Relaxed structures from a DFT study of Zr(NMe2)4 adsorbed on hydroxylated wurtzite ZnO(10-10), with 3.0 terminal OH, 3.0 bridging OH and 3.0 H2O per nm²

They can include metastable forms and reference structures, such as a clean host or a free molecule. Learned potentials proposed many of the starting structures, and made any amorphous part.

A slab (C8H56N4O80Zn64Zr), relaxed in r2SCAN+rVV10 with the first 88 atoms held:
213
Lattice="12.9027 0 0 0 10.3924 0 0 0 38" pbc="T T F"
H 1.854 4.167 5.003
H 8.318 4.17 5.008
H 1.847 9.373 5
H 8.319 9.37 5.009
H 6.069 4.037 5.57
H 12.515 4.037 5.569
H 6.075 9.238 5.571
H 12.517 9.236 5.568
O 1.286 4.003 5.761
O 5.088 4.026 5.765
O 7.744 4.007 5.762
O 11.533 4.026 5.764
O 1.282 9.206 5.76
O 5.092 9.226 5.764
O 7.747 9.205 5.763
O 11.533 9.224 5.76
H 4.942 3.122 6.176
H 11.389 3.121 6.174
H 4.946 8.321 6.171
H 11.388 8.32 6.169
H 1.544 2.453 6.562
H 7.999 2.456 6.565
H 1.546 7.647 6.561
H 8.002 7.651 6.565
O 4.84 1.925 7.349
O 11.291 1.925 7.347
Zn 1.596 5.087 7.326
Zn 8.048 5.091 7.327
O 4.841 7.121 7.347
O 11.292 7.121 7.347
Zn 1.595 10.286 7.326
Zn 8.048 10.287 7.33
Zn 4.858 0.016 7.388
Zn 11.307 0.016 7.384
O 1.598 1.899 7.387
O 8.049 1.902 7.389
Zn 4.857 5.213 7.388
Zn 11.308 5.212 7.388
O 1.599 7.095 7.386
O 8.051 7.097 7.39
Zn 3.285 2.573 8.286
Zn 6.37 2.577 8.334
Zn 9.738 2.574 8.288
Zn 12.822 2.575 8.333
O 3.223 4.545 8.29
O 9.675 4.546 8.292
Zn 3.287 7.769 8.285
Zn 6.372 7.772 8.333
Zn 9.739 7.77 8.288
Zn 12.823 7.772 8.332
O 3.223 9.742 8.289
O 9.676 9.742 8.292
O 0.008 4.541 8.365
O 6.46 4.542 8.366
O 0.007 9.737 8.365
O 6.46 9.737 8.367
O 3.217 1.942 10.145
O 9.669 1.943 10.146
O 3.217 7.139 10.144
O 9.669 7.139 10.147
O 0 1.941 10.18
O 6.451 1.942 10.181
Zn 0.002 5.164 10.217
Zn 3.221 5.161 10.169
Zn 6.453 5.164 10.218
Zn 9.673 5.161 10.171
O 0 7.138 10.18
O 6.451 7.138 10.181
Zn 0.001 10.359 10.217
Zn 3.221 10.357 10.169
Zn 6.452 10.36 10.218
Zn 9.673 10.357 10.171
Zn 1.617 2.58 11.08
Zn 4.825 2.575 11.082
Zn 8.068 2.58 11.08
Zn 11.278 2.576 11.082
O 1.624 4.546 11.136
O 4.824 4.545 11.131
O 8.075 4.546 11.136
O 11.277 4.545 11.132
Zn 1.617 7.777 11.079
Zn 4.826 7.771 11.081
Zn 8.068 7.777 11.08
Zn 11.279 7.772 11.082
O 1.623 9.742 11.136
O 4.824 9.74 11.131
O 8.075 9.743 11.136
O 11.276 9.74 11.132
O 8.051 7.153 12.941
O 1.606 1.965 12.955
O 4.836 1.966 12.961
O 8.046 1.964 12.952
O 11.292 1.96 12.956
Zn 1.62 5.194 12.991
Zn 4.834 5.175 12.996
Zn 8.046 5.186 12.992
Zn 11.29 5.184 12.981
O 4.832 7.148 12.955
O 1.615 7.162 12.959
O 11.294 7.155 12.953
Zn 1.617 10.386 12.988
Zn 4.839 10.385 12.98
Zn 8.057 10.389 12.986
Zn 11.286 10.38 12.98
Zn 3.219 2.606 13.884
Zn 6.447 2.583 13.922
Zn 9.665 2.58 13.874
Zn 12.901 2.579 13.903
O 0.006 4.556 13.921
O 6.448 4.557 13.938
O 9.672 4.551 13.893
Zn 0.003 7.779 13.895
Zn 3.231 7.76 13.918
Zn 6.445 7.775 13.898
Zn 9.662 7.779 13.863
O 3.226 9.735 13.893
O 0 9.756 13.912
O 6.452 9.755 13.913
O 9.67 9.752 13.901
O 3.213 4.579 13.952
O 3.207 1.952 15.723
O 9.661 1.959 15.725
Zn 9.732 5.184 15.734
O 9.665 7.148 15.708
Zn 3.318 10.377 15.728
Zn 9.74 10.387 15.746
O 6.458 1.941 15.79
O 12.887 1.972 15.785
Zn 3.324 5.21 15.821
Zn 6.36 5.208 15.81
Zn 12.826 5.193 15.764
O 0 7.158 15.771
O 3.226 7.17 15.796
O 6.462 7.169 15.752
Zn 6.393 10.36 15.777
Zn 12.821 10.388 15.763
O 1.617 9.747 16.642
Zn 1.618 2.474 16.742
Zn 4.826 2.611 16.689
Zn 11.259 2.629 16.699
O 1.596 4.512 16.739
O 4.838 4.502 16.74
O 8.069 4.513 16.69
O 11.28 4.541 16.723
Zn 1.634 7.744 16.729
Zn 11.258 7.834 16.651
O 4.837 9.746 16.732
O 8.076 9.695 16.694
O 11.281 9.74 16.726
Zn 8.068 2.51 16.761
Zn 8.063 7.675 16.754
Zn 4.872 7.821 16.823
H 8.138 5.08 17.507
H 8.123 10.242 17.519
H 1.656 10.313 17.465
H 1.56 4.933 17.615
H 11.169 5.688 17.817
H 4.73 0.51 17.856
H 11.186 0.538 17.907
H 4.939 5.888 18.134
O 1.894 1.362 18.308
O 4.587 1.406 18.311
O 8.398 1.435 18.331
O 11.042 1.439 18.327
O 8.412 6.615 18.326
O 11.075 6.596 18.268
O 4.997 6.814 18.43
H 3.61 1.415 18.502
H 10.055 1.453 18.514
H 10.109 6.639 18.521
H 0.287 6.998 18.513
O 1.257 7.074 18.515
H 1.288 1.518 19.038
H 7.7 6.705 18.969
H 7.831 1.603 19.087
H 2.735 3.735 19.125
H 0.107 3.409 19.158
H 2.653 9.227 19.215
H 0.198 9.315 19.443
H 3.969 7.269 19.536
H 11.38 8.928 19.56
H 4.239 9.614 19.903
C 2.601 4.118 20.149
C 12.308 9.034 20.143
C 3.283 9.118 20.097
C 0.202 3.744 20.206
H 3.38 4.887 20.288
N 1.287 4.669 20.39
N 3.483 7.689 20.392
H 12.153 4.214 20.469
Zr 1.441 6.679 20.723
H 0.312 2.841 20.829
H 2.847 3.294 20.837
N 12.64 7.815 20.844
H 12.156 9.877 20.836
H 2.799 9.621 20.94
H 10.648 7.194 21.17
H 5.425 7.961 21.182
C 4.464 7.525 21.477
H 4.615 6.465 21.683
C 11.573 7.4 21.73
H 11.852 6.492 22.272
H 4.108 8.005 22.388
H 11.342 8.173 22.48
N 1.762 6.654 22.789
H 2.501 4.692 22.9
H 1.065 8.61 23.099
C 2.35 5.566 23.537
C 1.539 7.794 23.651
H 3.325 5.842 23.974
H 2.476 8.178 24.089
H 1.706 5.258 24.376
H 0.884 7.535 24.498

A slab (C8H56N4O80Zn64Zr), relaxed in r2SCAN+rVV10 with the first 88 atoms held:
213
Lattice="12.9027 0 0 0 10.3924 0 0 0 38" pbc="T T F"
H 1.854 4.167 5.003
H 8.318 4.17 5.008
H 1.847 9.373 5
H 8.319 9.37 5.009
H 6.069 4.037 5.57
H 12.515 4.037 5.569
H 6.075 9.238 5.571
H 12.517 9.236 5.568
O 1.286 4.003 5.761
O 5.088 4.026 5.765
O 7.744 4.007 5.762
O 11.533 4.026 5.764
O 1.282 9.206 5.76
O 5.092 9.226 5.764
O 7.747 9.205 5.763
O 11.533 9.224 5.76
H 4.942 3.122 6.176
H 11.389 3.121 6.174
H 4.946 8.321 6.171
H 11.388 8.32 6.169
H 1.544 2.453 6.562
H 7.999 2.456 6.565
H 1.546 7.647 6.561
H 8.002 7.651 6.565
O 4.84 1.925 7.349
O 11.291 1.925 7.347
Zn 1.596 5.087 7.326
Zn 8.048 5.091 7.327
O 4.841 7.121 7.347
O 11.292 7.121 7.347
Zn 1.595 10.286 7.326
Zn 8.048 10.287 7.33
Zn 4.858 0.016 7.388
Zn 11.307 0.016 7.384
O 1.598 1.899 7.387
O 8.049 1.902 7.389
Zn 4.857 5.213 7.388
Zn 11.308 5.212 7.388
O 1.599 7.095 7.386
O 8.051 7.097 7.39
Zn 3.285 2.573 8.286
Zn 6.37 2.577 8.334
Zn 9.738 2.574 8.288
Zn 12.822 2.575 8.333
O 3.223 4.545 8.29
O 9.675 4.546 8.292
Zn 3.287 7.769 8.285
Zn 6.372 7.772 8.333
Zn 9.739 7.77 8.288
Zn 12.823 7.772 8.332
O 3.223 9.742 8.289
O 9.676 9.742 8.292
O 0.008 4.541 8.365
O 6.46 4.542 8.366
O 0.007 9.737 8.365
O 6.46 9.737 8.367
O 3.217 1.942 10.145
O 9.669 1.943 10.146
O 3.217 7.139 10.144
O 9.669 7.139 10.147
O 0 1.941 10.18
O 6.451 1.942 10.181
Zn 0.002 5.164 10.217
Zn 3.221 5.161 10.169
Zn 6.453 5.164 10.218
Zn 9.673 5.161 10.171
O 0 7.138 10.18
O 6.451 7.138 10.181
Zn 0.001 10.359 10.217
Zn 3.221 10.357 10.169
Zn 6.452 10.36 10.218
Zn 9.673 10.357 10.171
Zn 1.617 2.58 11.08
Zn 4.825 2.575 11.082
Zn 8.068 2.58 11.08
Zn 11.278 2.576 11.082
O 1.624 4.546 11.136
O 4.824 4.545 11.131
O 8.075 4.546 11.136
O 11.277 4.545 11.132
Zn 1.617 7.777 11.079
Zn 4.826 7.771 11.081
Zn 8.068 7.777 11.08
Zn 11.279 7.772 11.082
O 1.623 9.742 11.136
O 4.824 9.74 11.131
O 8.075 9.743 11.136
O 11.276 9.74 11.132
O 8.05 7.153 12.941
O 1.606 1.965 12.955
O 4.837 1.966 12.96
O 8.047 1.964 12.952
O 11.292 1.959 12.955
Zn 1.62 5.193 12.992
Zn 4.833 5.174 12.996
Zn 8.046 5.185 12.992
Zn 11.291 5.183 12.982
O 4.831 7.147 12.955
O 1.614 7.161 12.958
O 11.294 7.154 12.953
Zn 1.617 10.385 12.988
Zn 4.84 10.384 12.98
Zn 8.058 10.389 12.986
Zn 11.286 10.38 12.979
Zn 3.219 2.606 13.883
Zn 6.448 2.583 13.922
Zn 9.665 2.579 13.875
Zn 12.901 2.579 13.903
O 0.006 4.556 13.923
O 6.448 4.556 13.939
O 9.672 4.55 13.893
Zn 0.003 7.778 13.894
Zn 3.231 7.759 13.918
Zn 6.444 7.774 13.899
Zn 9.661 7.778 13.863
O 3.226 9.733 13.891
O -0.001 9.755 13.91
O 6.453 9.754 13.913
O 9.67 9.751 13.902
O 3.212 4.579 13.955
O 3.211 1.952 15.721
O 9.662 1.958 15.725
Zn 9.732 5.182 15.735
O 9.663 7.146 15.707
Zn 3.321 10.377 15.724
Zn 9.741 10.386 15.747
O 6.459 1.941 15.789
O 12.885 1.971 15.785
Zn 3.322 5.207 15.826
Zn 6.359 5.206 15.811
Zn 12.826 5.191 15.768
O 3.224 7.167 15.797
O 6.46 7.168 15.753
O 12.901 7.155 15.769
Zn 6.395 10.36 15.776
Zn 12.819 10.387 15.761
Zn 11.257 7.833 16.648
O 1.618 9.749 16.631
Zn 1.619 2.467 16.737
Zn 4.828 2.61 16.69
Zn 11.258 2.627 16.701
O 1.594 4.507 16.746
O 4.837 4.501 16.743
O 8.068 4.512 16.69
O 11.279 4.54 16.726
Zn 1.632 7.747 16.724
O 4.838 9.746 16.73
O 8.077 9.694 16.694
O 11.282 9.738 16.727
Zn 8.068 2.509 16.761
Zn 8.062 7.674 16.754
Zn 4.87 7.82 16.823
H 8.137 5.079 17.508
H 8.123 10.241 17.519
H 1.658 10.31 17.457
H 1.554 4.906 17.632
H 11.17 5.691 17.82
H 4.735 0.506 17.854
H 11.187 0.534 17.908
H 4.933 5.893 18.141
O 1.902 1.353 18.301
O 4.591 1.402 18.31
O 8.397 1.433 18.331
O 11.042 1.435 18.328
O 8.412 6.615 18.325
O 11.074 6.599 18.268
O 4.987 6.82 18.434
H 3.614 1.409 18.499
H 10.056 1.448 18.516
H 10.106 6.641 18.519
H 0.27 7.063 18.525
O 1.239 7.14 18.525
H 1.298 1.508 19.033
H 7.705 6.707 18.972
H 7.829 1.6 19.087
H 0.144 3.36 19.1
H 2.816 3.713 19.061
H 2.631 9.24 19.232
H 3.964 7.288 19.542
H 11.34 8.872 19.644
H 0.146 9.309 19.552
H 4.211 9.639 19.928
C 0.253 3.713 20.14
C 2.658 4.095 20.082
C 3.26 9.13 20.114
H 3.431 4.865 20.237
C 12.263 8.976 20.235
N 1.338 4.645 20.295
H 12.207 4.185 20.407
N 3.474 7.701 20.399
Zr 1.451 6.646 20.703
H 0.374 2.822 20.778
H 2.888 3.27 20.774
N 12.626 7.737 20.883
H 2.768 9.62 20.961
H 12.086 9.782 20.966
H 10.654 7.045 21.191
H 5.409 7.993 21.2
C 4.454 7.538 21.485
H 4.62 6.478 21.677
C 11.574 7.258 21.755
H 11.882 6.338 22.261
H 4.088 8.001 22.401
H 11.324 7.994 22.534
H 2.527 4.586 22.817
N 1.778 6.547 22.766
H 1.061 8.483 23.139
C 2.375 5.441 23.479
C 1.54 7.654 23.666
H 3.352 5.708 23.918
H 2.471 8.031 24.122
H 1.738 5.107 24.314
H 0.883 7.362 24.5

A slab (C8H56N4O80Zn64Zr), relaxed in r2SCAN+rVV10 with the first 88 atoms held:
213
Lattice="12.9027 0 0 0 10.3924 0 0 0 38" pbc="T T F"
H 1.854 4.167 5.003
H 8.318 4.17 5.008
H 1.847 9.373 5
H 8.319 9.37 5.009
H 6.069 4.037 5.57
H 12.515 4.037 5.569
H 6.075 9.238 5.571
H 12.517 9.236 5.568
O 1.286 4.003 5.761
O 5.088 4.026 5.765
O 7.744 4.007 5.762
O 11.533 4.026 5.764
O 1.282 9.206 5.76
O 5.092 9.226 5.764
O 7.747 9.205 5.763
O 11.533 9.224 5.76
H 4.942 3.122 6.176
H 11.389 3.121 6.174
H 4.946 8.321 6.171
H 11.388 8.32 6.169
H 1.544 2.453 6.562
H 7.999 2.456 6.565
H 1.546 7.647 6.561
H 8.002 7.651 6.565
O 4.84 1.925 7.349
O 11.291 1.925 7.347
Zn 1.596 5.087 7.326
Zn 8.048 5.091 7.327
O 4.841 7.121 7.347
O 11.292 7.121 7.347
Zn 1.595 10.286 7.326
Zn 8.048 10.287 7.33
Zn 4.858 0.016 7.388
Zn 11.307 0.016 7.384
O 1.598 1.899 7.387
O 8.049 1.902 7.389
Zn 4.857 5.213 7.388
Zn 11.308 5.212 7.388
O 1.599 7.095 7.386
O 8.051 7.097 7.39
Zn 3.285 2.573 8.286
Zn 6.37 2.577 8.334
Zn 9.738 2.574 8.288
Zn 12.822 2.575 8.333
O 3.223 4.545 8.29
O 9.675 4.546 8.292
Zn 3.287 7.769 8.285
Zn 6.372 7.772 8.333
Zn 9.739 7.77 8.288
Zn 12.823 7.772 8.332
O 3.223 9.742 8.289
O 9.676 9.742 8.292
O 0.008 4.541 8.365
O 6.46 4.542 8.366
O 0.007 9.737 8.365
O 6.46 9.737 8.367
O 3.217 1.942 10.145
O 9.669 1.943 10.146
O 3.217 7.139 10.144
O 9.669 7.139 10.147
O 0 1.941 10.18
O 6.451 1.942 10.181
Zn 0.002 5.164 10.217
Zn 3.221 5.161 10.169
Zn 6.453 5.164 10.218
Zn 9.673 5.161 10.171
O 0 7.138 10.18
O 6.451 7.138 10.181
Zn 0.001 10.359 10.217
Zn 3.221 10.357 10.169
Zn 6.452 10.36 10.218
Zn 9.673 10.357 10.171
Zn 1.617 2.58 11.08
Zn 4.825 2.575 11.082
Zn 8.068 2.58 11.08
Zn 11.278 2.576 11.082
O 1.624 4.546 11.136
O 4.824 4.545 11.131
O 8.075 4.546 11.136
O 11.277 4.545 11.132
Zn 1.617 7.777 11.079
Zn 4.826 7.771 11.081
Zn 8.068 7.777 11.08
Zn 11.279 7.772 11.082
O 1.623 9.742 11.136
O 4.824 9.74 11.131
O 8.075 9.743 11.136
O 11.276 9.74 11.132
O 8.054 7.154 12.941
O 1.608 1.966 12.955
O 4.838 1.967 12.961
O 8.048 1.965 12.952
O 11.294 1.96 12.956
Zn 1.622 5.196 12.99
Zn 4.836 5.176 12.995
Zn 8.049 5.187 12.992
Zn 11.293 5.186 12.98
O 4.833 7.149 12.955
O 1.616 7.164 12.96
O 11.298 7.156 12.954
Zn 1.619 10.387 12.988
Zn 4.84 10.386 12.98
Zn 8.059 10.39 12.986
Zn 11.289 10.381 12.98
Zn 0.001 2.581 13.903
Zn 3.22 2.607 13.884
Zn 6.449 2.584 13.921
Zn 9.667 2.581 13.874
O 0.008 4.558 13.921
O 6.451 4.558 13.938
O 9.674 4.552 13.893
Zn 0.006 7.781 13.898
Zn 3.232 7.763 13.918
Zn 6.447 7.777 13.896
Zn 9.664 7.78 13.864
O 3.227 9.738 13.896
O 0.003 9.758 13.914
O 6.453 9.757 13.913
O 9.672 9.753 13.902
O 3.215 4.58 13.95
O 3.209 1.955 15.724
O 9.665 1.961 15.725
Zn 9.736 5.186 15.733
O 6.467 7.172 15.749
O 9.67 7.15 15.709
Zn 3.319 10.379 15.73
Zn 9.744 10.389 15.747
O 6.461 1.944 15.79
O 12.892 1.974 15.786
Zn 3.329 5.214 15.818
Zn 6.365 5.211 15.808
Zn 12.83 5.197 15.763
O 0.005 7.162 15.776
O 3.23 7.174 15.798
Zn 6.396 10.363 15.777
Zn 12.826 10.391 15.765
Zn 1.621 2.482 16.743
Zn 4.829 2.616 16.687
Zn 11.263 2.632 16.697
O 1.602 4.518 16.736
O 4.842 4.506 16.738
O 8.073 4.516 16.689
O 11.284 4.544 16.722
Zn 1.639 7.746 16.735
Zn 11.262 7.837 16.655
O 1.62 9.749 16.652
O 8.079 9.697 16.694
O 11.285 9.743 16.727
O 4.84 9.751 16.733
Zn 8.071 2.512 16.76
Zn 8.067 7.677 16.754
Zn 4.878 7.825 16.82
H 8.142 5.083 17.506
H 8.126 10.244 17.519
H 1.658 10.32 17.472
H 1.572 4.952 17.606
H 11.172 5.689 17.817
H 4.734 0.517 17.856
H 11.19 0.543 17.908
H 4.949 5.892 18.13
O 1.898 1.376 18.312
O 4.592 1.414 18.311
O 8.402 1.438 18.33
O 11.046 1.444 18.327
O 8.412 6.616 18.325
O 11.079 6.596 18.27
O 5.015 6.817 18.426
H 3.616 1.425 18.503
H 10.06 1.458 18.515
H 10.113 6.638 18.524
H 0.315 6.961 18.522
O 1.284 7.038 18.515
H 1.292 1.533 19.043
H 7.695 6.703 18.962
H 7.835 1.606 19.087
H 0.132 3.45 19.231
H 2.725 3.757 19.172
H 2.673 9.24 19.198
H 0.206 9.305 19.377
H 3.992 7.282 19.529
H 11.388 8.937 19.539
H 4.267 9.631 19.865
C 12.329 9.048 20.1
C 3.312 9.138 20.076
C 2.622 4.146 20.198
C 0.227 3.773 20.283
H 3.405 4.914 20.311
N 3.513 7.713 20.385
N 1.314 4.696 20.472
H 12.18 4.239 20.555
Zr 1.472 6.715 20.742
N 12.664 7.844 20.824
H 12.198 9.91 20.775
H 0.341 2.864 20.895
H 2.888 3.325 20.883
H 2.839 9.652 20.918
H 5.466 7.984 21.147
H 10.677 7.233 21.189
C 4.506 7.561 21.461
H 4.651 6.504 21.685
C 11.608 7.453 21.733
H 11.893 6.558 22.294
H 4.163 8.059 22.367
H 11.387 8.245 22.465
N 1.796 6.778 22.805
H 2.504 4.814 23.014
H 1.117 8.754 23.017
C 2.378 5.724 23.605
C 1.585 7.963 23.609
H 3.364 6.006 24.012
H 2.526 8.36 24.026
H 1.742 5.475 24.469
H 0.929 7.755 24.469

A slab (C8H56N4O80Zn64Zr), relaxed in r2SCAN+rVV10 with the first 88 atoms held:
213
Lattice="12.9027 0 0 0 10.3924 0 0 0 38" pbc="T T F"
H 1.854 4.167 5.003
H 8.318 4.17 5.008
H 1.847 9.373 5
H 8.319 9.37 5.009
H 6.069 4.037 5.57
H 12.515 4.037 5.569
H 6.075 9.238 5.571
H 12.517 9.236 5.568
O 1.286 4.003 5.761
O 5.088 4.026 5.765
O 7.744 4.007 5.762
O 11.533 4.026 5.764
O 1.282 9.206 5.76
O 5.092 9.226 5.764
O 7.747 9.205 5.763
O 11.533 9.224 5.76
H 4.942 3.122 6.176
H 11.389 3.121 6.174
H 4.946 8.321 6.171
H 11.388 8.32 6.169
H 1.544 2.453 6.562
H 7.999 2.456 6.565
H 1.546 7.647 6.561
H 8.002 7.651 6.565
O 4.84 1.925 7.349
O 11.291 1.925 7.347
Zn 1.596 5.087 7.326
Zn 8.048 5.091 7.327
O 4.841 7.121 7.347
O 11.292 7.121 7.347
Zn 1.595 10.286 7.326
Zn 8.048 10.287 7.33
Zn 4.858 0.016 7.388
Zn 11.307 0.016 7.384
O 1.598 1.899 7.387
O 8.049 1.902 7.389
Zn 4.857 5.213 7.388
Zn 11.308 5.212 7.388
O 1.599 7.095 7.386
O 8.051 7.097 7.39
Zn 3.285 2.573 8.286
Zn 6.37 2.577 8.334
Zn 9.738 2.574 8.288
Zn 12.822 2.575 8.333
O 3.223 4.545 8.29
O 9.675 4.546 8.292
Zn 3.287 7.769 8.285
Zn 6.372 7.772 8.333
Zn 9.739 7.77 8.288
Zn 12.823 7.772 8.332
O 3.223 9.742 8.289
O 9.676 9.742 8.292
O 0.008 4.541 8.365
O 6.46 4.542 8.366
O 0.007 9.737 8.365
O 6.46 9.737 8.367
O 3.217 1.942 10.145
O 9.669 1.943 10.146
O 3.217 7.139 10.144
O 9.669 7.139 10.147
O 0 1.941 10.18
O 6.451 1.942 10.181
Zn 0.002 5.164 10.217
Zn 3.221 5.161 10.169
Zn 6.453 5.164 10.218
Zn 9.673 5.161 10.171
O 0 7.138 10.18
O 6.451 7.138 10.181
Zn 0.001 10.359 10.217
Zn 3.221 10.357 10.169
Zn 6.452 10.36 10.218
Zn 9.673 10.357 10.171
Zn 1.617 2.58 11.08
Zn 4.825 2.575 11.082
Zn 8.068 2.58 11.08
Zn 11.278 2.576 11.082
O 1.624 4.546 11.136
O 4.824 4.545 11.131
O 8.075 4.546 11.136
O 11.277 4.545 11.132
Zn 1.617 7.777 11.079
Zn 4.826 7.771 11.081
Zn 8.068 7.777 11.08
Zn 11.279 7.772 11.082
O 1.623 9.742 11.136
O 4.824 9.74 11.131
O 8.075 9.743 11.136
O 11.276 9.74 11.132
O 8.052 1.957 12.941
O 1.615 1.966 12.96
O 4.832 1.952 12.956
O 11.295 1.959 12.953
Zn 1.618 5.19 12.988
Zn 4.839 5.189 12.98
Zn 8.058 5.193 12.985
Zn 11.287 5.184 12.98
O 1.607 7.161 12.954
O 4.837 7.163 12.96
O 8.047 7.161 12.952
O 11.293 7.156 12.956
Zn 1.621 10.39 12.99
Zn 4.835 10.371 12.995
Zn 8.047 10.382 12.992
Zn 11.291 10.38 12.98
Zn 0.004 2.583 13.897
Zn 3.231 2.565 13.919
Zn 6.446 2.58 13.898
Zn 9.663 2.583 13.864
O 3.226 4.54 13.894
O 0.002 4.56 13.912
O 6.453 4.559 13.913
O 9.671 4.556 13.901
Zn 0 7.775 13.903
Zn 3.219 7.802 13.884
Zn 6.448 7.779 13.922
Zn 9.666 7.776 13.874
O 9.673 9.747 13.893
O 0.006 9.752 13.919
O 6.449 9.753 13.938
O 3.214 9.775 13.951
O 9.667 1.952 15.709
Zn 3.317 5.181 15.729
Zn 9.742 5.19 15.747
O 3.207 7.149 15.723
O 9.662 7.155 15.725
Zn 9.734 10.38 15.734
Zn 3.326 0.015 15.819
Zn 6.362 0.012 15.809
O 0.001 1.962 15.773
O 3.227 1.975 15.797
O 6.465 1.973 15.751
Zn 6.394 5.164 15.777
Zn 12.823 5.192 15.764
O 6.459 7.138 15.79
O 12.889 7.167 15.785
Zn 12.826 10.389 15.762
O 1.617 4.547 16.648
Zn 1.634 2.545 16.733
Zn 11.26 2.638 16.655
O 8.077 4.499 16.694
O 11.283 4.543 16.727
O 4.838 4.551 16.732
Zn 1.619 7.673 16.743
Zn 4.827 7.809 16.688
Zn 11.26 7.824 16.699
O 1.597 9.71 16.735
O 4.839 9.699 16.738
O 8.071 9.71 16.69
O 11.282 9.736 16.721
Zn 8.065 2.479 16.755
Zn 4.875 2.626 16.821
Zn 8.069 7.706 16.76
H 8.124 5.046 17.519
H 1.656 5.118 17.468
H 8.14 10.276 17.508
H 1.564 10.143 17.607
H 11.17 0.488 17.815
H 4.732 5.709 17.856
H 11.188 5.734 17.909
H 4.944 0.693 18.132
O 8.415 1.42 18.326
O 11.078 1.395 18.268
O 1.896 6.56 18.308
O 4.588 6.606 18.31
O 8.399 6.631 18.331
O 11.043 6.636 18.327
O 5.007 1.619 18.428
H 10.113 1.439 18.523
H 0.302 1.759 18.512
O 1.272 1.837 18.51
H 3.611 6.614 18.501
H 10.057 6.649 18.515
H 7.703 1.508 18.969
H 1.292 6.717 19.04
H 7.833 6.799 19.088
H 2.753 8.945 19.113
H 2.644 4.021 19.187
H 0.137 8.587 19.22
H 0.188 4.081 19.413
H 3.984 2.082 19.53
H 11.373 3.701 19.57
H 4.225 4.439 19.87
C 12.313 3.811 20.133
C 3.276 3.93 20.071
C 2.647 9.326 20.141
C 0.256 8.916 20.268
H 3.418 10.107 20.255
N 3.496 2.508 20.383
N 1.333 9.856 20.425
H 12.21 9.37 20.563
Zr 1.468 1.479 20.729
N 12.656 2.601 20.843
H 12.178 4.664 20.818
H 2.929 8.506 20.82
H 2.785 4.437 20.908
H 0.399 8.012 20.882
H 10.671 1.978 21.203
H 5.437 2.815 21.16
C 4.484 2.372 21.466
H 4.648 1.317 21.687
C 11.601 2.197 21.748
H 11.89 1.3 22.303
H 4.125 2.861 22.371
H 11.375 2.982 22.486
N 1.795 1.48 22.792
H 2.517 9.907 22.935
H 1.114 3.446 23.067
C 2.378 0.401 23.557
C 1.578 2.635 23.635
H 3.358 0.675 23.984
H 2.515 3.018 24.073
H 1.735 0.115 24.405
H 0.915 2.397 24.482
